Relaxed structures: In0.375Ga0.625As0.8125P0.1875/Al0.8125Ga0.1875As0.75P0.25 on GaAs(001)

Each layer is strained to the substrate's lattice, and an alloy is one quasirandom cell.

Bulk Al0.8125Ga0.1875As0.75P0.25, strained in its (001) plane (13 Al, 12 As, 3 Ga and 4 P atoms), relaxed in r2SCAN+rVV10:
32
Lattice="7.9917 0 0 0 7.9917 0 0 0 11.1418" pbc="T T T"
Ga 3.989 0.001 0.691
Al 0.006 7.986 0.696
Al 0 4.003 0.78
Ga 3.996 3.996 0.762
P 2.008 4.004 2.102
P 5.984 4.004 2.102
As 2.002 7.983 2.108
As 5.989 7.983 2.108
Al 2.004 2.043 3.446
Al 5.987 2.049 3.455
Al 2.044 5.948 3.483
Al 5.946 5.942 3.493
As 0.006 2.021 4.858
As 3.989 2.021 4.865
As 0.006 5.971 4.854
P 3.988 5.969 4.863
Ga 3.993 7.949 6.212
Al 0.003 7.989 6.239
Al 0.042 3.999 6.298
Al 3.953 4.038 6.266
P 2.006 4.003 7.648
As 5.985 4.002 7.645
As 5.988 7.985 7.649
As 2.003 7.985 7.653
Al 2.003 2.048 9.019
Al 1.997 5.944 9.028
Al 5.99 2.008 9.055
Al 5.996 5.984 9.064
As 0.009 2.022 10.459
As 3.988 2.02 10.453
As 0.009 5.971 10.459
As 3.988 5.973 10.453

A superlattice of the two layers (19 Al, 37 As, 20 Ga, 9 In and 11 P atoms), relaxed in r2SCAN:
96
Lattice="7.9917 0 0 0 7.9917 0 0 0 34.4006" pbc="T T T"
Ga 3.993 4.002 0.65
Ga 3.996 7.984 0.632
In 7.99 0.016 0.723
Ga 0.001 3.969 0.698
As 2.014 3.925 2.094
As 5.976 3.924 2.078
As 2.131 0.071 2.185
As 5.86 0.073 2.185
Ga 2.046 2.025 3.628
Ga 5.943 2.036 3.618
In 2.08 5.965 3.7
In 5.913 5.956 3.685
As 7.984 1.988 4.988
As 4.001 2.097 5.122
As 7.985 6.019 5.19
P 4.004 5.899 5.315
In 4.03 0.007 6.708
In -0.001 3.955 6.703
Ga 3.999 4.002 6.671
In 7.945 0.054 6.758
As 2.115 3.995 8.212
As 5.878 3.992 8.214
As 2.012 0 8.329
P 5.969 0 8.333
Ga 2.044 2.031 9.649
Ga 5.947 1.984 9.611
Ga 2.076 5.961 9.695
Ga 5.92 6.005 9.657
As 7.982 2.092 10.958
As 7.985 5.897 11.001
As 4.005 1.991 11.084
P 4.006 6 11.116
In 0.002 0.018 12.507
Ga 4.006 4.014 12.463
Ga 7.981 3.972 12.486
Ga 3.997 7.974 12.489
As 2.007 3.926 13.881
As 5.984 3.926 13.898
As 2.102 0.069 14.007
As 5.893 0.07 14.007
Ga 2.02 2.035 15.435
Ga 5.972 2.032 15.44
In 2.053 5.954 15.502
In 5.939 5.958 15.505
As 0 2.027 16.868
As 3.996 2.037 16.899
As 0 5.97 17.062
P 3.996 5.962 17.093
Al 7.989 0.036 18.325
Ga 3.998 7.99 18.303
Al 0 3.967 18.416
Ga 3.996 4 18.397
As 2.006 0.012 19.723
As 5.986 0.012 19.74
P 2.007 3.985 19.736
P 5.986 3.984 19.739
Al 2.01 2.04 21.092
Al 5.982 2.049 21.107
Al 5.95 5.942 21.109
Al 2.041 5.952 21.094
As 0.008 2.018 22.497
As 3.988 2.019 22.514
As 0.008 5.972 22.477
P 3.988 5.968 22.482
Ga 3.993 7.941 23.847
Al 0.044 4.002 23.928
Al 3.954 4.042 23.9
Al 0.004 7.985 23.87
P 2.005 4.004 25.283
As 5.988 4.003 25.279
As 2.001 7.983 25.285
As 5.992 7.982 25.282
Al 2.002 2.046 26.653
Al 5.993 2.005 26.689
Al 1.995 5.945 26.66
Al 5.999 5.985 26.697
As 0.011 2.019 28.102
As 3.987 2.013 28.084
As 0.011 5.971 28.094
As 3.988 5.978 28.076
Ga 3.996 4.001 29.519
Al 0.01 7.979 29.482
Ga 3.986 7.986 29.472
Al 0.001 4.008 29.559
P 2.023 4.015 30.866
P 5.97 4.015 30.864
As 2.002 7.971 30.906
As 5.99 7.972 30.888
Al 2.015 2.058 32.206
Al 5.977 2.056 32.202
Al 2.061 5.931 32.288
Al 5.931 5.934 32.282
As 3.996 2.01 33.623
As -0.001 2.092 33.564
As 7.991 5.893 33.616
P 3.996 5.978 33.694
